Relaxed structures from a DFT study of these cases:
- the reaction BuPO3H2 → C4H10O3P* + H* (by C-H scission; BuPO3H2 = butylphosphonic acid) on bare Cu(111)
- the reaction BuPO3H2 → O2P(OH)Bu* + H* (by O-H scission; BuPO3H2 = butylphosphonic acid) on bare Cu(111)
- butylphosphonic acid adsorbed on bare Cu(111)

They can include metastable forms and reference structures, such as a clean host or a free molecule. Learned potentials proposed many of the starting structures, and made any amorphous part.

A slab (C4Cu108H11O3P), relaxed in r2SCAN+rVV10 with the first 54 atoms held:
127
Lattice="13.0813 0 0 -6.5407 11.3288 0 0 0 30" pbc="T T F"
Cu 2.907 0 6
Cu 7.267 0 6
Cu 11.628 0 6
Cu 0.727 1.259 6
Cu 5.087 1.259 6
Cu 9.448 1.259 6
Cu -1.454 2.518 6
Cu 2.907 2.518 6
Cu 7.267 2.518 6
Cu 0.727 3.776 6
Cu 5.087 3.776 6
Cu 9.448 3.776 6
Cu -1.454 5.035 6
Cu 2.907 5.035 6
Cu 7.267 5.035 6
Cu -3.634 6.294 6
Cu 0.727 6.294 6
Cu 5.087 6.294 6
Cu -1.454 7.552 6
Cu 2.907 7.552 6
Cu 7.267 7.552 6
Cu -3.634 8.811 6
Cu 0.727 8.811 6
Cu 5.087 8.811 6
Cu -5.814 10.07 6
Cu -1.454 10.07 6
Cu 2.907 10.07 6
Cu 1.454 0 8.056
Cu 5.814 0 8.056
Cu 10.174 0 8.056
Cu -0.727 1.259 8.056
Cu 3.634 1.259 8.056
Cu 7.994 1.259 8.056
Cu 1.454 2.518 8.056
Cu 5.814 2.518 8.056
Cu 10.174 2.518 8.056
Cu -0.727 3.776 8.056
Cu 3.634 3.776 8.056
Cu 7.994 3.776 8.056
Cu -2.907 5.035 8.056
Cu 1.454 5.035 8.056
Cu 5.814 5.035 8.056
Cu -0.727 6.294 8.056
Cu 3.634 6.294 8.056
Cu 7.994 6.294 8.056
Cu -2.907 7.552 8.056
Cu 1.454 7.552 8.056
Cu 5.814 7.552 8.056
Cu -5.087 8.811 8.056
Cu -0.727 8.811 8.056
Cu 3.634 8.811 8.056
Cu -2.907 10.07 8.056
Cu 1.454 10.07 8.056
Cu 5.814 10.07 8.056
Cu 4.355 0.001 10.097
Cu 8.723 0 10.095
Cu 2.184 1.268 10.106
Cu 6.543 1.261 10.096
Cu 10.905 1.256 10.094
Cu 0.003 2.524 10.1
Cu 4.365 2.517 10.103
Cu 8.729 2.517 10.086
Cu -2.169 3.782 10.108
Cu 2.186 3.789 10.147
Cu 6.529 3.777 10.117
Cu 0.002 5.038 10.065
Cu 4.347 5.025 10.138
Cu 8.725 5.032 10.091
Cu -2.174 6.286 10.108
Cu 2.177 6.283 10.133
Cu 6.542 6.289 10.094
Cu 0 7.549 10.102
Cu 4.358 7.548 10.095
Cu 8.719 7.549 10.095
Cu -2.184 8.81 10.091
Cu 2.176 8.815 10.089
Cu 6.538 8.805 10.097
Cu -4.369 10.063 10.09
Cu -0.002 10.072 10.091
Cu 4.36 10.067 10.097
Cu 6.538 11.32 10.091
Cu 0.709 1.246 12.12
Cu 5.125 1.194 12.113
Cu 9.454 1.252 12.133
Cu 2.887 2.461 12.13
Cu 7.308 2.502 12.119
Cu 11.608 2.487 12.133
Cu 0.681 3.775 12.147
Cu 9.453 3.775 12.129
Cu 7.285 5.04 12.132
Cu 5.119 6.325 12.121
Cu 9.446 6.288 12.13
Cu -1.478 7.575 12.13
Cu 2.906 7.605 12.116
Cu 7.276 7.553 12.138
Cu -3.643 8.8 12.133
Cu 0.724 8.815 12.125
Cu 5.092 8.819 12.136
Cu -1.454 10.053 12.134
Cu 2.911 10.08 12.135
Cu 7.262 10.063 12.136
Cu -3.642 11.286 12.117
Cu 0.742 11.315 12.133
Cu 5.088 11.32 12.137
Cu 5.148 3.765 12.168
Cu -1.463 5.033 12.18
Cu 2.9 5.117 12.219
Cu 0.678 6.311 12.162
H -0.018 5.036 13.108
O 4.127 2.869 13.768
O 3.018 5.101 14.219
H 2.687 0.965 14.704
H 1.194 3.06 14.757
P 3.409 3.763 14.806
H -5.009 10.076 14.942
H 0.216 0.878 14.991
C 2.008 2.864 15.468
C 2.21 1.355 15.614
C 0.892 0.619 15.82
H 5.133 4.493 15.88
C -5.467 10.439 15.869
H 6.66 9.924 15.988
O 4.36 3.947 16.067
H 2.902 1.143 16.435
H 1.718 3.334 16.411
H 0.404 0.975 16.733
H -4.815 10.144 16.695

A slab (C4Cu108H11O3P), relaxed in r2SCAN+rVV10 with the first 54 atoms held:
127
Lattice="13.0813 0 0 -6.5407 11.3288 0 0 0 30" pbc="T T F"
Cu 2.907 0 6
Cu 7.267 0 6
Cu 11.628 0 6
Cu 0.727 1.259 6
Cu 5.087 1.259 6
Cu 9.448 1.259 6
Cu -1.454 2.518 6
Cu 2.907 2.518 6
Cu 7.267 2.518 6
Cu 0.727 3.776 6
Cu 5.087 3.776 6
Cu 9.448 3.776 6
Cu -1.454 5.035 6
Cu 2.907 5.035 6
Cu 7.267 5.035 6
Cu -3.634 6.294 6
Cu 0.727 6.294 6
Cu 5.087 6.294 6
Cu -1.454 7.552 6
Cu 2.907 7.552 6
Cu 7.267 7.552 6
Cu -3.634 8.811 6
Cu 0.727 8.811 6
Cu 5.087 8.811 6
Cu -5.814 10.07 6
Cu -1.454 10.07 6
Cu 2.907 10.07 6
Cu 1.454 0 8.056
Cu 5.814 0 8.056
Cu 10.174 0 8.056
Cu -0.727 1.259 8.056
Cu 3.634 1.259 8.056
Cu 7.994 1.259 8.056
Cu 1.454 2.518 8.056
Cu 5.814 2.518 8.056
Cu 10.174 2.518 8.056
Cu -0.727 3.776 8.056
Cu 3.634 3.776 8.056
Cu 7.994 3.776 8.056
Cu -2.907 5.035 8.056
Cu 1.454 5.035 8.056
Cu 5.814 5.035 8.056
Cu -0.727 6.294 8.056
Cu 3.634 6.294 8.056
Cu 7.994 6.294 8.056
Cu -2.907 7.552 8.056
Cu 1.454 7.552 8.056
Cu 5.814 7.552 8.056
Cu -5.087 8.811 8.056
Cu -0.727 8.811 8.056
Cu 3.634 8.811 8.056
Cu -2.907 10.07 8.056
Cu 1.454 10.07 8.056
Cu 5.814 10.07 8.056
Cu 0.001 0.022 10.146
Cu 4.362 0.005 10.095
Cu 8.73 0.005 10.107
Cu 2.158 1.252 10.117
Cu 6.545 1.259 10.093
Cu 10.908 1.259 10.069
Cu 4.363 2.515 10.083
Cu 8.728 2.51 10.106
Cu -2.173 3.766 10.106
Cu 2.157 3.774 10.114
Cu 6.54 3.776 10.095
Cu 0.002 5.019 10.118
Cu 4.36 5.03 10.088
Cu 8.719 5.035 10.093
Cu -2.183 6.298 10.09
Cu 2.178 6.29 10.096
Cu 6.535 6.291 10.094
Cu 4.356 7.546 10.093
Cu -0.004 7.551 10.091
Cu 8.717 7.553 10.094
Cu -2.179 8.814 10.09
Cu 2.181 8.81 10.095
Cu 6.536 8.815 10.093
Cu -4.366 10.073 10.099
Cu 0.001 10.069 10.092
Cu 4.366 10.08 10.107
Cu 0.011 2.504 10.186
Cu 7.266 0 12.128
Cu 5.099 1.258 12.131
Cu 2.947 2.518 12.084
Cu 7.263 2.517 12.13
Cu 5.089 3.776 12.138
Cu 9.418 3.802 12.129
Cu 2.93 5.046 12.117
Cu 7.256 5.032 12.134
Cu -1.491 5.055 12.113
Cu 0.729 6.334 12.117
Cu 5.087 6.293 12.137
Cu 9.435 6.3 12.134
Cu 7.261 7.533 12.121
Cu -1.456 7.556 12.128
Cu 2.908 7.55 12.136
Cu -3.625 8.797 12.119
Cu 0.722 8.817 12.135
Cu 5.075 8.803 12.121
Cu 2.888 10.043 12.133
Cu 7.261 10.032 12.121
Cu -1.441 10.066 12.132
Cu -3.592 11.303 12.119
Cu 11.597 -0.001 12.166
Cu 9.431 1.253 12.178
Cu 11.575 2.51 12.158
Cu 0.717 3.819 12.21
Cu 0.797 1.212 12.339
H 10.859 1.262 13.116
H 7.238 9.781 14.146
O 0.496 3.875 14.193
H 3.18 3.322 14.327
C 0.864 1.149 14.385
H 2.713 0.013 14.59
H -0.195 0.971 14.622
P 1.171 2.773 14.968
H -3.666 8.868 14.959
C 1.736 0.095 15.088
O 2.732 3.026 15.145
C -5.462 10.057 15.154
C -4.526 8.961 15.632
H 8.054 7.992 15.665
H 6.722 10.111 15.78
H 1.962 0.406 16.118
O 0.691 2.785 16.485
H -4.142 9.181 16.631
H 0.818 3.639 16.915
